Relaxed structures from a DFT study of these cases:
- tetrakis(dimethylamido)hafnium adsorbed on a full inhibitor layer of diethyl sulfide (bound by Et2S → C4H9S* + ½ H2; 2.7 per nm²) on bare Cu(111)
- the reaction Hf(NMe2)4 → Hf(NMe2)3* + NMe2* (Hf(NMe2)4 = tetrakis(dimethylamido)hafnium) at a full inhibitor layer of diethyl sulfide (bound by Et2S → C4H9S* + ½ H2; 2.7 per nm²) on bare Cu(111)
- the reaction Hf(NMe2)4 → C8H23HfN4* + H* (by C-H scission; Hf(NMe2)4 = tetrakis(dimethylamido)hafnium) at a full inhibitor layer of diethyl sulfide (bound by Et2S → C4H9S* + ½ H2; 2.7 per nm²) on bare Cu(111)
- the reaction [C4H9S]* + Hf(NMe2)4 → NMe2* + [C4H9S]Hf(NMe2)3* (Hf(NMe2)4 = tetrakis(dimethylamido)hafnium) at a full inhibitor layer of diethyl sulfide (bound by Et2S → C4H9S* + ½ H2; 2.7 per nm²) on bare Cu(111)
- tetrakis(dimethylamido)hafnium adsorbed on a full inhibitor layer of diethyl sulfide (bound by Et2S → C4H9S* + ½ H2; 2.7 per nm²), less one molecule per cell, on bare Cu(111)
- the reaction Hf(NMe2)4 → Hf(NMe2)3* + NMe2* (Hf(NMe2)4 = tetrakis(dimethylamido)hafnium) at a full inhibitor layer of diethyl sulfide (bound by Et2S → C4H9S* + ½ H2; 2.7 per nm²), less one molecule per cell, on bare Cu(111)
- the reaction Hf(NMe2)4 → C8H23HfN4* + H* (by C-H scission; Hf(NMe2)4 = tetrakis(dimethylamido)hafnium) at a full inhibitor layer of diethyl sulfide (bound by Et2S → C4H9S* + ½ H2; 2.7 per nm²), less one molecule per cell, on bare Cu(111)
- the reaction [C4H9S]* + Hf(NMe2)4 → NMe2* + [C4H9S]Hf(NMe2)3* (Hf(NMe2)4 = tetrakis(dimethylamido)hafnium) at a full inhibitor layer of diethyl sulfide (bound by Et2S → C4H9S* + ½ H2; 2.7 per nm²), less one molecule per cell, on bare Cu(111)

They can include metastable forms and reference structures, such as a clean host or a free molecule. Learned potentials proposed many of the starting structures, and made any amorphous part.

A slab (C24Cu108H60HfN4S4), relaxed in r2SCAN+rVV10 with the first 54 atoms held:
201
Lattice="13.0813 0 0 -6.5407 11.3288 0 0 0 30" pbc="T T F"
Cu 2.907 0 6
Cu 7.267 0 6
Cu 11.628 0 6
Cu 0.727 1.259 6
Cu 5.087 1.259 6
Cu 9.448 1.259 6
Cu -1.454 2.518 6
Cu 2.907 2.518 6
Cu 7.267 2.518 6
Cu 0.727 3.776 6
Cu 5.087 3.776 6
Cu 9.448 3.776 6
Cu -1.454 5.035 6
Cu 2.907 5.035 6
Cu 7.267 5.035 6
Cu -3.634 6.294 6
Cu 0.727 6.294 6
Cu 5.087 6.294 6
Cu -1.454 7.553 6
Cu 2.907 7.553 6
Cu 7.267 7.553 6
Cu -3.634 8.811 6
Cu 0.727 8.811 6
Cu 5.087 8.811 6
Cu -5.814 10.07 6
Cu -1.453 10.07 6
Cu 2.907 10.07 6
Cu 1.454 0 8.056
Cu 5.814 0 8.056
Cu 10.174 0 8.056
Cu -0.727 1.259 8.056
Cu 3.634 1.259 8.056
Cu 7.994 1.259 8.056
Cu 1.454 2.518 8.056
Cu 5.814 2.518 8.056
Cu 10.174 2.518 8.056
Cu -0.727 3.776 8.056
Cu 3.634 3.776 8.056
Cu 7.994 3.776 8.056
Cu -2.907 5.035 8.056
Cu 1.454 5.035 8.056
Cu 5.814 5.035 8.056
Cu -0.727 6.294 8.056
Cu 3.634 6.294 8.056
Cu 7.994 6.294 8.056
Cu -2.907 7.553 8.056
Cu 1.454 7.553 8.056
Cu 5.814 7.553 8.056
Cu -5.087 8.811 8.056
Cu -0.727 8.811 8.056
Cu 3.634 8.811 8.056
Cu -2.907 10.07 8.056
Cu 1.454 10.07 8.056
Cu 5.814 10.07 8.056
Cu 0.004 0.003 10.104
Cu 2.162 1.249 10.092
Cu 6.542 1.247 10.072
Cu 10.896 1.247 10.08
Cu 0.011 2.516 10.143
Cu 4.349 2.505 10.073
Cu 8.722 2.514 10.096
Cu 2.151 3.764 10.11
Cu 6.541 3.779 10.111
Cu 10.871 3.76 10.11
Cu -0.002 5.002 10.106
Cu 4.346 5.022 10.081
Cu 8.704 4.994 10.141
Cu -2.186 6.286 10.1
Cu 2.165 6.279 10.079
Cu 6.539 6.264 10.109
Cu -0.035 7.533 10.104
Cu 8.719 7.542 10.098
Cu 4.361 7.557 10.106
Cu 2.181 8.812 10.098
Cu 6.507 8.8 10.091
Cu -4.366 10.037 10.102
Cu 4.348 10.04 10.13
Cu -0.016 10.061 10.094
Cu -2.173 11.306 10.1
Cu 2.186 11.3 10.11
Cu -2.18 8.814 10.152
Cu 7.27 0.03 12.106
Cu 11.622 0.01 12.091
Cu 9.454 1.242 12.11
Cu 5.091 1.287 12.099
Cu 2.94 2.506 12.094
Cu 7.244 2.491 12.085
Cu 11.614 2.483 12.101
Cu 5.061 3.768 12.116
Cu -1.461 5 12.102
Cu 2.908 5.029 12.113
Cu 0.719 6.291 12.113
Cu 5.042 6.269 12.105
Cu 9.429 6.256 12.089
Cu 2.875 7.508 12.095
Cu 7.242 7.535 12.086
Cu 0.712 8.787 12.072
Cu 7.247 10.044 12.1
Cu -3.628 11.301 12.072
Cu 0.725 1.204 12.213
Cu -1.466 7.481 12.202
Cu -3.703 8.796 12.192
Cu 2.856 10.082 12.223
Cu -1.392 10.154 12.234
Cu 9.461 3.72 12.284
Cu 0.735 3.819 12.28
Cu 7.194 5.036 12.25
Cu 5.096 8.777 12.251
S -2.356 8.433 14.089
C 8.996 3.561 14.242
C 4.879 9.027 14.223
C -1.289 9.854 14.234
S 1.395 1.843 14.294
C 0.822 3.55 14.271
H 8.355 2.685 14.392
S 7.936 5.007 14.431
S 3.122 9.419 14.392
H -0.298 9.503 14.536
H 5.398 9.953 14.485
H -0.218 3.538 14.607
H 5.108 3.825 14.683
H 4.813 6.953 14.844
H -5.486 10.388 14.831
H -2.806 11.279 14.833
H 7.786 0.275 14.883
H 2.739 4.363 14.853
H 1.404 5.49 15.021
H -0.723 6.154 15.02
H 6.391 7.728 15.017
H 10.291 0.272 15.119
H 5.383 0.475 15.119
H 6.288 2.588 15.109
H 10.737 2.64 15.094
H -2.271 4.4 15.083
C 1.688 4.442 15.144
C 5.312 7.887 15.125
C 10.143 3.549 15.237
C -1.82 10.935 15.154
H 12.461 0.999 15.263
C 5.793 3.492 15.471
H -3.125 6.704 15.5
C 0.42 0.987 15.597
C -2.328 7.439 15.642
C 3.131 10.822 15.574
C 6.793 4.575 15.809
C -5.61 10.901 15.793
C 1.724 11.323 15.828
C -0.977 6.797 15.866
H -0.186 7.545 15.962
H 6.304 5.512 16.084
H 1.609 4.191 16.211
H 5.09 8.075 16.187
H -1.89 10.611 16.203
H 5.198 3.222 16.348
H 9.804 3.566 16.284
H 1.107 10.561 16.309
H -4.647 10.891 16.304
H -2.619 8.117 16.448
H 6.756 10.327 16.384
H 8.285 0.878 16.471
H 0.51 1.586 16.506
H 2.514 7.348 16.49
H 3.616 10.458 16.486
H 7.445 4.286 16.64
H 3.98 5.394 16.753
H -0.982 6.19 16.776
H 8.012 6.91 17.254
H 7.161 8.447 17.408
C 2.475 7.418 17.587
C 3.911 5.526 17.842
H 2.319 8.47 17.841
H 1.59 6.854 17.92
C 7.722 7.694 17.972
H 12.071 0.315 18.186
H 3.092 4.879 18.193
N 3.684 6.912 18.2
H 4.842 5.157 18.284
H -4.433 8.174 18.325
H 6.821 10.577 18.766
H 3.116 11.026 18.815
C 5.836 10.981 19.011
N 6.935 7.17 19.069
H 7.903 5.292 19.155
N 4.885 9.917 19.225
Hf 5.044 7.88 19.355
C 3.585 10.431 19.614
C 7.65 6.149 19.8
H 12.485 0.284 19.906
H 2.896 9.611 19.854
H 8.598 6.53 20.211
H 3.649 11.07 20.508
H 7.045 5.781 20.631
H 3.089 5.859 20.854
N 4.561 7.293 21.238
C 3.585 6.335 21.701
H 5.969 8.68 21.962
H 4.05 5.546 22.313
H 2.811 6.808 22.325
C 5.235 7.957 22.336
H 5.776 7.241 22.972
H 4.532 8.505 22.982

A slab (C24Cu108H60HfN4S4), relaxed in r2SCAN+rVV10 with the first 54 atoms held:
201
Lattice="13.0813 0 0 -6.5407 11.3288 0 0 0 30" pbc="T T F"
Cu 2.907 0 6
Cu 7.267 0 6
Cu 11.628 0 6
Cu 0.727 1.259 6
Cu 5.087 1.259 6
Cu 9.448 1.259 6
Cu -1.454 2.518 6
Cu 2.907 2.518 6
Cu 7.267 2.518 6
Cu 0.727 3.776 6
Cu 5.087 3.776 6
Cu 9.448 3.776 6
Cu -1.454 5.035 6
Cu 2.907 5.035 6
Cu 7.267 5.035 6
Cu -3.634 6.294 6
Cu 0.727 6.294 6
Cu 5.087 6.294 6
Cu -1.454 7.553 6
Cu 2.907 7.553 6
Cu 7.267 7.553 6
Cu -3.634 8.811 6
Cu 0.727 8.811 6
Cu 5.087 8.811 6
Cu -5.814 10.07 6
Cu -1.453 10.07 6
Cu 2.907 10.07 6
Cu 1.454 0 8.056
Cu 5.814 0 8.056
Cu 10.174 0 8.056
Cu -0.727 1.259 8.056
Cu 3.634 1.259 8.056
Cu 7.994 1.259 8.056
Cu 1.454 2.518 8.056
Cu 5.814 2.518 8.056
Cu 10.174 2.518 8.056
Cu -0.727 3.776 8.056
Cu 3.634 3.776 8.056
Cu 7.994 3.776 8.056
Cu -2.907 5.035 8.056
Cu 1.454 5.035 8.056
Cu 5.814 5.035 8.056
Cu -0.727 6.294 8.056
Cu 3.634 6.294 8.056
Cu 7.994 6.294 8.056
Cu -2.907 7.553 8.056
Cu 1.454 7.553 8.056
Cu 5.814 7.553 8.056
Cu -5.087 8.811 8.056
Cu -0.727 8.811 8.056
Cu 3.634 8.811 8.056
Cu -2.907 10.07 8.056
Cu 1.454 10.07 8.056
Cu 5.814 10.07 8.056
Cu 0.005 0.004 10.104
Cu 2.161 1.249 10.095
Cu 6.541 1.247 10.068
Cu 10.897 1.247 10.077
Cu 0.014 2.517 10.145
Cu 4.35 2.505 10.069
Cu 8.722 2.515 10.093
Cu 2.153 3.766 10.107
Cu 6.541 3.78 10.106
Cu 10.872 3.76 10.108
Cu 0 5 10.106
Cu 4.346 5.023 10.077
Cu 8.706 4.994 10.139
Cu -2.185 6.286 10.098
Cu 2.166 6.281 10.077
Cu 6.538 6.265 10.105
Cu -0.034 7.533 10.102
Cu 8.72 7.541 10.093
Cu 4.363 7.56 10.106
Cu -2.179 8.812 10.149
Cu 2.18 8.812 10.096
Cu 6.51 8.8 10.085
Cu -4.365 10.038 10.098
Cu 4.347 10.042 10.123
Cu -0.017 10.061 10.09
Cu -2.174 11.306 10.098
Cu 2.185 11.301 10.106
Cu 7.265 0.029 12.099
Cu 11.621 0.01 12.086
Cu 9.453 1.242 12.102
Cu 5.089 1.288 12.096
Cu 2.94 2.51 12.087
Cu 7.244 2.491 12.08
Cu 11.615 2.483 12.098
Cu 5.061 3.77 12.108
Cu -1.456 4.998 12.097
Cu 2.91 5.034 12.111
Cu 0.72 6.293 12.109
Cu 5.044 6.274 12.104
Cu 9.432 6.256 12.085
Cu 2.877 7.513 12.096
Cu 7.245 7.535 12.079
Cu 0.708 8.789 12.069
Cu 7.254 10.044 12.097
Cu -3.63 11.302 12.074
Cu 0.723 1.206 12.224
Cu 7.194 5.036 12.24
Cu -1.469 7.482 12.204
Cu -3.697 8.795 12.181
Cu 5.103 8.789 12.239
Cu -1.402 10.149 12.231
Cu 2.851 10.078 12.217
Cu 9.464 3.72 12.284
Cu 0.747 3.819 12.287
S -2.339 8.41 14.122
C 8.997 3.572 14.243
C 4.946 9.158 14.198
C -1.281 9.844 14.225
S 1.391 1.838 14.313
C 0.878 3.565 14.28
H 8.357 2.694 14.385
S 7.937 5.019 14.414
S 3.171 9.447 14.389
H 5.413 10.123 14.421
H -0.282 9.505 14.515
H -0.159 3.593 14.627
H 5.213 3.616 14.635
H 7.769 0.286 14.792
H 2.829 4.325 14.835
H -2.805 11.252 14.836
H -0.649 6.108 14.931
H 4.985 7.122 14.91
H 1.527 5.49 15.012
H 6.548 7.943 14.95
H -5.501 10.39 15.013
H 10.26 0.335 15.065
H 5.381 0.481 15.082
H 10.74 2.655 15.096
H -2.281 4.415 15.103
C 1.784 4.436 15.137
C 5.474 8.077 15.121
C -1.807 10.931 15.142
C 10.139 3.558 15.245
H 12.47 1.013 15.348
H 6.425 2.532 15.319
C 5.851 3.441 15.508
C 3.115 10.878 15.531
H -3.001 6.689 15.603
C 8.233 0.017 15.748
C 0.434 1.037 15.666
C -2.187 7.416 15.671
C 6.753 4.626 15.772
C -0.829 6.762 15.789
H -0.025 7.503 15.811
H 6.179 5.546 15.904
C -5.562 10.977 15.936
H 1.712 4.193 16.208
H 5.324 8.311 16.185
H -1.851 10.618 16.196
H 1.079 10.572 16.217
H 9.792 3.562 16.289
H 8.218 0.902 16.391
H 5.203 3.255 16.37
H -4.557 11.03 16.358
H 0.525 1.693 16.536
H -2.402 8.101 16.494
H 3.595 10.554 16.46
H 3.211 6.711 16.603
H 6.875 10.436 16.636
H 7.365 4.483 16.667
H -0.763 6.164 16.702
H 8.255 8.349 16.986
H 2.823 8.303 17.251
H 7.125 7.047 17.377
C 3.016 7.265 17.532
H 10.841 0.913 17.835
C 7.802 7.782 17.814
H 4.67 5.192 17.956
H 2.093 6.85 17.97
H 8.617 7.241 18.322
H 12.41 0.408 18.481
N 4.131 7.177 18.45
H 2.256 10.864 18.509
C 11.344 0.47 18.71
N 7.088 8.642 18.727
H -4.619 10.259 18.702
C 4.403 5.806 18.83
N 4.281 10.491 19.03
H 3.534 5.331 19.311
Hf 5.157 8.685 19.355
C -5.113 9.573 19.406
C 2.868 10.524 19.357
H 11.215 1.175 19.545
H 5.238 5.753 19.537
H 2.507 9.522 19.629
H -4.324 9.05 19.969
H -5.671 10.186 20.125
H 2.656 11.19 20.208
H 6.818 6.95 21.171
N 5.255 8.34 21.37
C 6.167 7.373 21.942
H 3.771 9.709 21.948
H 5.635 6.54 22.428
C 4.438 8.963 22.387
H 6.817 7.831 22.704
H 3.815 8.229 22.922
H 5.053 9.476 23.144

A slab (C16Cu108H36S4), relaxed in r2SCAN+rVV10 with the first 54 atoms held:
164
Lattice="13.0813 0 0 -6.5407 11.3288 0 0 0 25" pbc="T T F"
Cu 2.907 0 6
Cu 7.267 0 6
Cu 11.628 0 6
Cu 0.727 1.259 6
Cu 5.087 1.259 6
Cu 9.448 1.259 6
Cu -1.454 2.518 6
Cu 2.907 2.518 6
Cu 7.267 2.518 6
Cu 0.727 3.776 6
Cu 5.087 3.776 6
Cu 9.448 3.776 6
Cu -1.454 5.035 6
Cu 2.907 5.035 6
Cu 7.267 5.035 6
Cu -3.634 6.294 6
Cu 0.727 6.294 6
Cu 5.087 6.294 6
Cu -1.454 7.553 6
Cu 2.907 7.553 6
Cu 7.267 7.553 6
Cu -3.634 8.811 6
Cu 0.727 8.811 6
Cu 5.087 8.811 6
Cu -5.814 10.07 6
Cu -1.453 10.07 6
Cu 2.907 10.07 6
Cu 1.454 0 8.056
Cu 5.814 0 8.056
Cu 10.174 0 8.056
Cu -0.727 1.259 8.056
Cu 3.634 1.259 8.056
Cu 7.994 1.259 8.056
Cu 1.454 2.518 8.056
Cu 5.814 2.518 8.056
Cu 10.174 2.518 8.056
Cu -0.727 3.776 8.056
Cu 3.634 3.776 8.056
Cu 7.994 3.776 8.056
Cu -2.907 5.035 8.056
Cu 1.454 5.035 8.056
Cu 5.814 5.035 8.056
Cu -0.727 6.294 8.056
Cu 3.634 6.294 8.056
Cu 7.994 6.294 8.056
Cu -2.907 7.553 8.056
Cu 1.454 7.553 8.056
Cu 5.814 7.553 8.056
Cu -5.087 8.811 8.056
Cu -0.727 8.811 8.056
Cu 3.634 8.811 8.056
Cu -2.907 10.07 8.056
Cu 1.454 10.07 8.056
Cu 5.814 10.07 8.056
Cu 0.005 0.003 10.106
Cu 2.161 1.249 10.095
Cu 6.541 1.247 10.07
Cu 10.897 1.246 10.079
Cu 0.013 2.516 10.146
Cu 4.35 2.505 10.072
Cu 8.722 2.514 10.093
Cu 2.152 3.765 10.109
Cu 6.541 3.78 10.108
Cu 10.874 3.759 10.108
Cu 0 5.001 10.107
Cu 4.347 5.024 10.08
Cu 8.706 4.995 10.139
Cu -2.186 6.286 10.1
Cu 2.167 6.279 10.078
Cu 6.54 6.266 10.107
Cu -0.034 7.533 10.102
Cu 8.719 7.543 10.1
Cu 4.363 7.56 10.109
Cu 2.181 8.811 10.097
Cu 6.505 8.801 10.095
Cu -4.367 10.036 10.104
Cu 4.347 10.04 10.132
Cu -0.017 10.06 10.092
Cu -2.175 11.307 10.099
Cu 2.185 11.3 10.107
Cu -2.182 8.814 10.151
Cu 7.268 0.031 12.102
Cu 11.622 0.008 12.092
Cu 9.454 1.241 12.102
Cu 5.09 1.29 12.099
Cu 2.94 2.507 12.09
Cu 7.244 2.492 12.081
Cu 11.617 2.481 12.104
Cu 5.062 3.77 12.111
Cu -1.456 4.997 12.099
Cu 2.91 5.03 12.113
Cu 0.722 6.29 12.11
Cu 5.045 6.273 12.105
Cu 9.431 6.258 12.088
Cu 2.877 7.509 12.097
Cu 7.238 7.539 12.087
Cu 0.711 8.786 12.069
Cu 7.246 10.043 12.104
Cu -3.63 11.301 12.074
Cu 0.724 1.204 12.224
Cu 7.195 5.037 12.239
Cu -1.463 7.479 12.199
Cu -3.704 8.796 12.199
Cu 2.849 10.077 12.22
Cu -1.394 10.157 12.229
Cu 9.466 3.717 12.273
Cu 0.743 3.816 12.289
Cu 5.087 8.782 12.272
S -2.333 8.429 14.091
C 9.016 3.572 14.233
C 4.859 9.097 14.244
C -1.287 9.865 14.228
S 1.384 1.83 14.316
C 0.862 3.556 14.283
H 8.373 2.7 14.392
S 7.966 5.027 14.399
S 3.098 9.489 14.414
H -0.29 9.531 14.53
H 5.377 10.029 14.487
H -0.175 3.579 14.629
H 5.179 3.809 14.639
H 7.718 0.35 14.799
H 2.806 4.344 14.819
H -2.837 11.248 14.828
H 4.76 7.051 14.939
H 10.22 0.407 14.958
H 1.485 5.483 15.026
H -0.676 6.158 14.974
H 6.361 7.788 15.039
H -5.511 10.374 14.972
H 5.336 0.501 15.092
H 10.771 2.67 15.078
H -2.256 4.428 15.061
C 1.764 4.432 15.138
C -1.837 10.94 15.143
H 6.329 2.608 15.221
C 10.168 3.571 15.223
C 5.291 7.977 15.175
H 12.452 0.989 15.303
C 5.823 3.539 15.483
H -3.069 6.699 15.519
C 3.096 10.976 15.487
C 0.409 1.011 15.643
C -2.269 7.433 15.643
C 8.223 0.124 15.746
C 6.809 4.646 15.782
C -0.913 6.792 15.833
H -0.121 7.539 15.92
C -5.595 10.945 15.904
H 6.305 5.591 15.992
H 1.712 4.176 16.206
H 5.115 8.211 16.236
H -1.887 10.625 16.196
H 8.236 1.037 16.346
H 9.835 3.588 16.271
H 1.094 10.702 16.276
H 5.186 3.345 16.351
H 3.612 10.702 16.41
H -4.605 10.983 16.36
H 0.482 1.651 16.525
H -2.541 8.112 16.454
H 7.446 4.407 16.638
H 6.817 10.397 16.571
H -0.897 6.173 16.734

A slab (C24Cu108H60HfN4S4), relaxed in r2SCAN+rVV10 with the first 54 atoms held:
201
Lattice="13.0813 0 0 -6.5407 11.3288 0 0 0 30" pbc="T T F"
Cu 2.907 0 6
Cu 7.267 0 6
Cu 11.628 0 6
Cu 0.727 1.259 6
Cu 5.087 1.259 6
Cu 9.448 1.259 6
Cu -1.454 2.518 6
Cu 2.907 2.518 6
Cu 7.267 2.518 6
Cu 0.727 3.776 6
Cu 5.087 3.776 6
Cu 9.448 3.776 6
Cu -1.454 5.035 6
Cu 2.907 5.035 6
Cu 7.267 5.035 6
Cu -3.634 6.294 6
Cu 0.727 6.294 6
Cu 5.087 6.294 6
Cu -1.454 7.553 6
Cu 2.907 7.553 6
Cu 7.267 7.553 6
Cu -3.634 8.811 6
Cu 0.727 8.811 6
Cu 5.087 8.811 6
Cu -5.814 10.07 6
Cu -1.453 10.07 6
Cu 2.907 10.07 6
Cu 1.454 0 8.056
Cu 5.814 0 8.056
Cu 10.174 0 8.056
Cu -0.727 1.259 8.056
Cu 3.634 1.259 8.056
Cu 7.994 1.259 8.056
Cu 1.454 2.518 8.056
Cu 5.814 2.518 8.056
Cu 10.174 2.518 8.056
Cu -0.727 3.776 8.056
Cu 3.634 3.776 8.056
Cu 7.994 3.776 8.056
Cu -2.907 5.035 8.056
Cu 1.454 5.035 8.056
Cu 5.814 5.035 8.056
Cu -0.727 6.294 8.056
Cu 3.634 6.294 8.056
Cu 7.994 6.294 8.056
Cu -2.907 7.553 8.056
Cu 1.454 7.553 8.056
Cu 5.814 7.553 8.056
Cu -5.087 8.811 8.056
Cu -0.727 8.811 8.056
Cu 3.634 8.811 8.056
Cu -2.907 10.07 8.056
Cu 1.454 10.07 8.056
Cu 5.814 10.07 8.056
Cu 2.168 8.801 10.047
Cu 2.169 1.243 10.097
Cu 10.913 1.232 10.109
Cu 6.536 1.254 10.07
Cu 0.012 2.517 10.138
Cu 4.326 2.505 10.102
Cu 8.724 2.523 10.094
Cu 2.153 3.746 10.147
Cu 6.539 3.782 10.105
Cu 10.876 3.762 10.101
Cu -0.003 5 10.105
Cu 4.349 5.016 10.076
Cu 8.705 5 10.135
Cu -2.189 6.29 10.094
Cu 2.163 6.282 10.083
Cu 6.54 6.268 10.096
Cu -4.358 7.549 10.105
Cu 4.345 7.543 10.081
Cu -0.03 7.558 10.123
Cu -2.182 8.822 10.135
Cu 6.539 8.817 10.098
Cu -4.384 10.046 10.133
Cu 0.002 10.06 10.09
Cu 4.361 10.062 10.103
Cu -2.165 11.307 10.108
Cu 2.182 11.319 10.084
Cu 6.543 11.304 10.167
Cu 7.294 0.054 12.098
Cu 0.723 1.228 12.149
Cu 9.434 1.247 12.103
Cu 5.113 1.279 12.112
Cu 7.241 2.506 12.09
Cu 11.629 2.5 12.101
Cu 5.064 3.774 12.116
Cu -1.48 5.022 12.096
Cu 2.92 5.055 12.088
Cu 0.706 6.304 12.102
Cu 5.048 6.285 12.108
Cu 9.421 6.266 12.095
Cu 2.88 7.539 12.132
Cu 7.241 7.527 12.083
Cu 0.744 8.814 12.144
Cu 5.077 8.751 12.088
Cu 2.874 10.065 12.109
Cu -3.581 11.285 12.076
Cu 11.576 0.007 12.207
Cu 2.96 2.483 12.196
Cu 7.188 5.034 12.227
Cu -1.491 7.481 12.194
Cu -3.637 8.785 12.178
Cu -1.344 10.134 12.218
Cu 9.468 3.714 12.255
Cu 0.681 3.873 12.305
Cu 7.301 9.998 12.3
H 2.215 8.812 13.053
S 1.704 2.127 14.089
C -0.83 9.599 14.14
C 9.139 3.702 14.246
S -2.252 8.524 14.178
H 0.048 8.945 14.244
C 1.012 3.746 14.335
S 8.099 5.158 14.323
C 6.972 10.079 14.296
S 5.197 10.366 14.27
H 2.926 4.744 14.44
H 8.515 2.84 14.498
H -5.658 11.026 14.596
H 3.653 7.076 14.655
H 9.604 0.946 14.79
H 5.313 4.057 14.791
H 0.07 3.656 14.882
H -2.119 4.669 14.857
H 7.003 7.992 14.891
H 2.222 8.849 14.898
H 4.973 0.109 15.032
H 10.983 2.925 15.019
C 1.983 4.698 15
H 1.576 5.712 15.025
H -0.6 6.25 14.963
C 10.355 3.811 15.145
H 0.173 11.238 15.076
C 7.359 8.963 15.248
C -0.777 10.702 15.18
H 2.971 0.56 15.316
H -4.634 8.902 15.312
H 12.039 1.058 15.514
H 6.426 2.883 15.488
H -3.043 6.765 15.523
C 2.598 1.546 15.604
C 5.965 3.86 15.65
C 11.41 0.179 15.683
C 9.942 0.541 15.749
H 3.457 2.208 15.739
C 4.017 7.184 15.686
C -2.219 7.464 15.697
H 4.924 7.792 15.653
C 7.004 4.953 15.793
H 6.544 5.935 15.916
C -0.898 6.757 15.887
H 2.236 4.412 16.035
C 2.186 8.665 15.968
H 2.791 10.991 15.965
H 4.249 6.19 16.075
H -0.1 7.459 16.144
H 10.107 3.903 16.215
H -0.844 10.323 16.213
H 6.969 9.121 16.268
H 9.76 1.295 16.521
N 3.018 7.827 16.538
H -2.48 8.104 16.545
H 5.344 3.794 16.552
H 7.669 4.783 16.647
H 1.446 9.17 16.579
H 5.21 10.998 16.591
H 0.964 0.692 16.732
H -0.968 6.007 16.681
C 1.704 1.488 16.826
H 1.167 2.429 16.967
H 2.297 1.3 17.726
H 1.1 4.682 17.949
H 6.767 7.38 17.933
H 5.533 6.131 18.117
H 0.784 6.351 18.402
H 3.264 10.241 18.514
H 1.582 10.762 18.478
H 3.293 3.66 18.583
C 6.051 6.944 18.643
Hf 3.188 7.536 18.649
C 1.256 5.42 18.747
N 2.669 5.626 19.023
N 5.104 7.934 19.13
H 6.445 9.565 19.1
C 2.329 10.242 19.094
C 3.346 4.405 19.39
N 1.911 8.885 19.412
H 6.62 6.486 19.464
H -0.157 9.291 19.506
H 4.398 4.599 19.607
H 0.708 5.086 19.639
C 5.766 9.039 19.787
H 2.505 10.842 19.997
C 0.647 8.842 20.108
H 5.035 9.758 20.161
H 2.897 3.95 20.284
H 0.368 7.812 20.334
H 6.366 8.696 20.641
H 0.693 9.394 21.056
